Relaxed structures from a DFT study of SiH4 adsorbed on zinc-blende ZnS(110), with one H2S for each top Zn, a third of them split into SH and H

They can include metastable forms and reference structures, such as a clean host or a free molecule. Learned potentials proposed many of the starting structures, and made any amorphous part.

A slab (H16S36SiZn30), relaxed in r2SCAN+rVV10 with the first 24 atoms held:
83
Lattice="11.3905 0 0 0 10.7391 0 0 0 27" pbc="T T F"
S 1.895 3.932 5.009
S 5.694 3.935 5.002
S 9.492 3.94 5
S 1.895 9.301 5.009
S 5.688 9.309 5
S 9.487 9.304 5.002
Zn 0.001 4.998 5.58
Zn 3.793 4.993 5.576
Zn 7.592 4.996 5.572
Zn 3.789 10.368 5.58
Zn 7.589 10.366 5.572
Zn 11.387 10.363 5.576
Zn 5.689 2.686 6.943
Zn 9.492 2.686 6.937
Zn 5.689 8.055 6.937
Zn 9.491 8.056 6.943
Zn 1.89 2.691 6.958
Zn 1.901 8.06 6.958
S 3.791 1.343 7.074
S 7.591 1.341 7.067
S 11.386 1.336 7.069
S -0.001 6.712 7.073
S 3.794 6.706 7.069
S 7.59 6.71 7.067
S 1.893 4.001 8.928
S 5.709 4.016 8.898
S 9.492 3.995 8.921
S 1.878 9.382 8.909
S 5.69 9.366 8.911
S 9.49 9.359 8.933
Zn 11.361 0 8.984
Zn 3.789 5.345 8.976
Zn 7.617 5.368 8.976
Zn 11.383 5.356 8.987
Zn 3.798 10.713 8.972
Zn 7.594 10.716 8.973
Zn 5.69 2.615 10.731
Zn 1.892 7.956 10.726
S 3.78 1.339 10.836
S 11.383 1.369 10.849
S 7.598 6.733 10.846
S 7.601 1.319 10.865
Zn 9.468 2.734 10.885
Zn 1.9 2.755 10.905
S 3.803 6.688 10.855
S 11.376 6.661 10.905
Zn 5.682 8.09 10.862
Zn 9.521 8.088 10.894
S 5.601 4.144 12.558
S 1.969 9.493 12.551
Zn 11.357 5.136 12.704
Zn 7.668 5.334 12.667
Zn 7.652 10.572 12.655
Zn 11.305 10.71 12.661
Zn 4.011 0.078 12.764
Zn 3.518 5.44 12.822
S 5.742 9.322 12.8
S 1.858 3.885 12.883
S 9.412 3.912 12.862
S 9.55 9.293 12.87
H 5.547 3.327 13.63
H 2.055 8.653 13.608
H 6.896 7.8 14.006
H 4.263 7.775 14.105
H 8.168 2.328 14.16
H 10.82 7.641 14.18
S 7.687 1.177 14.721
S 0.228 1.285 14.687
H 1.619 1.33 14.685
S 3.867 1.356 14.655
H 6.369 1.534 14.68
S 3.613 6.746 14.694
S 7.388 6.699 14.665
H 1.223 6.864 14.702
S 11.293 6.502 14.756
H 6.118 6.296 14.948
H 0.197 0.21 15.498
H 4.182 0.345 15.485
H 5.57 4.085 15.848
H 3.19 4.104 16.362
Si 4.553 4.054 16.931
H 4.735 2.801 17.705
H 4.783 5.216 17.823

A slab (H16S36SiZn30), relaxed in r2SCAN+rVV10 with the first 24 atoms held:
83
Lattice="11.3905 0 0 0 10.7391 0 0 0 27" pbc="T T F"
S 1.895 3.932 5.009
S 5.694 3.935 5.002
S 9.492 3.94 5
S 1.895 9.301 5.009
S 5.688 9.309 5
S 9.487 9.304 5.002
Zn 0.001 4.998 5.58
Zn 3.793 4.993 5.576
Zn 7.592 4.996 5.572
Zn 3.789 10.368 5.58
Zn 7.589 10.366 5.572
Zn 11.387 10.363 5.576
Zn 5.689 2.686 6.943
Zn 9.492 2.686 6.937
Zn 5.689 8.055 6.937
Zn 9.491 8.056 6.943
Zn 1.89 2.691 6.958
Zn 1.901 8.06 6.958
S 3.791 1.343 7.074
S 7.591 1.341 7.067
S 11.386 1.336 7.069
S -0.001 6.712 7.073
S 3.794 6.706 7.069
S 7.59 6.71 7.067
S 1.895 4.005 8.917
S 5.707 4.014 8.902
S 9.492 3.995 8.922
S 1.882 9.385 8.91
S 5.692 9.364 8.914
S 9.484 9.362 8.926
Zn 3.792 5.349 8.979
Zn 7.615 5.367 8.977
Zn 11.382 5.355 8.984
Zn 3.802 10.716 8.978
Zn 7.591 10.721 8.977
Zn 11.359 10.733 8.979
Zn 5.688 2.613 10.738
Zn 1.899 7.976 10.739
S 11.379 1.357 10.844
S 3.782 1.331 10.853
S 7.6 1.317 10.874
Zn 1.896 2.731 10.867
Zn 9.469 2.728 10.883
S 3.804 6.693 10.861
S 7.598 6.725 10.851
S 11.377 6.684 10.884
Zn 5.686 8.093 10.87
Zn 9.511 8.095 10.887
S 5.609 4.136 12.574
S 1.973 9.506 12.572
Zn 11.342 5.187 12.682
Zn 7.679 5.327 12.677
Zn 7.653 10.567 12.67
Zn 11.3 10.713 12.68
Zn 4.026 0.096 12.811
S 1.849 3.925 12.813
Zn 3.55 5.454 12.832
S 5.743 9.314 12.811
S 9.433 3.91 12.863
S 9.55 9.286 12.862
H 5.527 3.304 13.636
H 2.041 8.662 13.627
H 0.724 2.451 13.974
H 6.877 7.787 14.01
H 8.182 2.306 14.179
H 4.242 7.747 14.175
H 10.852 7.683 14.179
S 0.202 1.359 14.645
S 7.692 1.159 14.733
S 3.946 1.375 14.698
H 6.372 1.52 14.664
S 11.296 6.524 14.741
S 3.613 6.692 14.739
S 7.402 6.698 14.667
H 1.239 6.852 14.714
H 1.477 0.966 14.933
H 6.144 6.273 14.972
H 4.375 0.385 15.503
H 1.629 4.236 15.879
H 10.988 3.865 17.139
Si 1.075 3.956 17.226
H 1.624 2.671 17.721
H 1.449 5.052 18.151

A slab (H16S36SiZn30), relaxed in r2SCAN+rVV10 with the first 24 atoms held:
83
Lattice="11.3905 0 0 0 10.7391 0 0 0 27" pbc="T T F"
S 1.895 3.932 5.009
S 5.694 3.935 5.002
S 9.492 3.94 5
S 1.895 9.301 5.009
S 5.688 9.309 5
S 9.487 9.304 5.002
Zn 0.001 4.998 5.58
Zn 3.793 4.993 5.576
Zn 7.592 4.996 5.572
Zn 3.789 10.368 5.58
Zn 7.589 10.366 5.572
Zn 11.387 10.363 5.576
Zn 5.689 2.686 6.943
Zn 9.492 2.686 6.937
Zn 5.689 8.055 6.937
Zn 9.491 8.056 6.943
Zn 1.89 2.691 6.958
Zn 1.901 8.06 6.958
S 3.791 1.343 7.074
S 7.591 1.341 7.067
S 11.386 1.336 7.069
S -0.001 6.712 7.073
S 3.794 6.706 7.069
S 7.59 6.71 7.067
S 1.893 4 8.928
S 5.709 4.016 8.898
S 9.492 3.995 8.921
S 1.878 9.383 8.909
S 5.69 9.366 8.911
S 9.49 9.36 8.932
Zn 11.361 0.001 8.984
Zn 3.789 5.345 8.976
Zn 7.617 5.368 8.976
Zn 11.383 5.356 8.987
Zn 3.798 10.714 8.972
Zn 7.594 10.716 8.973
Zn 5.69 2.616 10.732
Zn 1.892 7.956 10.725
S 3.781 1.339 10.836
S 7.598 6.733 10.845
S 7.601 1.319 10.865
S 11.384 1.368 10.85
Zn 9.468 2.733 10.885
Zn 1.9 2.754 10.904
S 3.803 6.687 10.855
S 11.376 6.661 10.905
Zn 5.682 8.089 10.862
Zn 9.521 8.088 10.894
S 1.968 9.492 12.55
S 5.601 4.146 12.559
Zn 11.357 5.136 12.704
Zn 7.67 5.334 12.666
Zn 7.651 10.572 12.655
Zn 11.305 10.709 12.663
Zn 4.01 0.076 12.764
Zn 3.516 5.441 12.824
S 5.742 9.321 12.8
S 1.857 3.884 12.883
S 9.413 3.911 12.862
S 9.549 9.293 12.87
H 5.55 3.327 13.629
H 2.055 8.651 13.607
H 6.89 7.799 14.004
H 4.262 7.775 14.105
H 8.167 2.327 14.161
H 10.815 7.639 14.181
S 7.684 1.177 14.721
S 0.231 1.282 14.69
H 1.622 1.327 14.687
S 3.864 1.354 14.655
H 6.367 1.535 14.679
S 3.608 6.749 14.693
S 7.395 6.703 14.662
H 1.219 6.865 14.703
S 11.29 6.5 14.757
H 6.13 6.29 14.956
H 0.2 0.206 15.5
H 4.175 0.341 15.486
H 5.559 4.085 15.846
H 3.177 4.107 16.348
Si 4.537 4.055 16.924
H 4.715 2.802 17.7
H 4.764 5.217 17.817
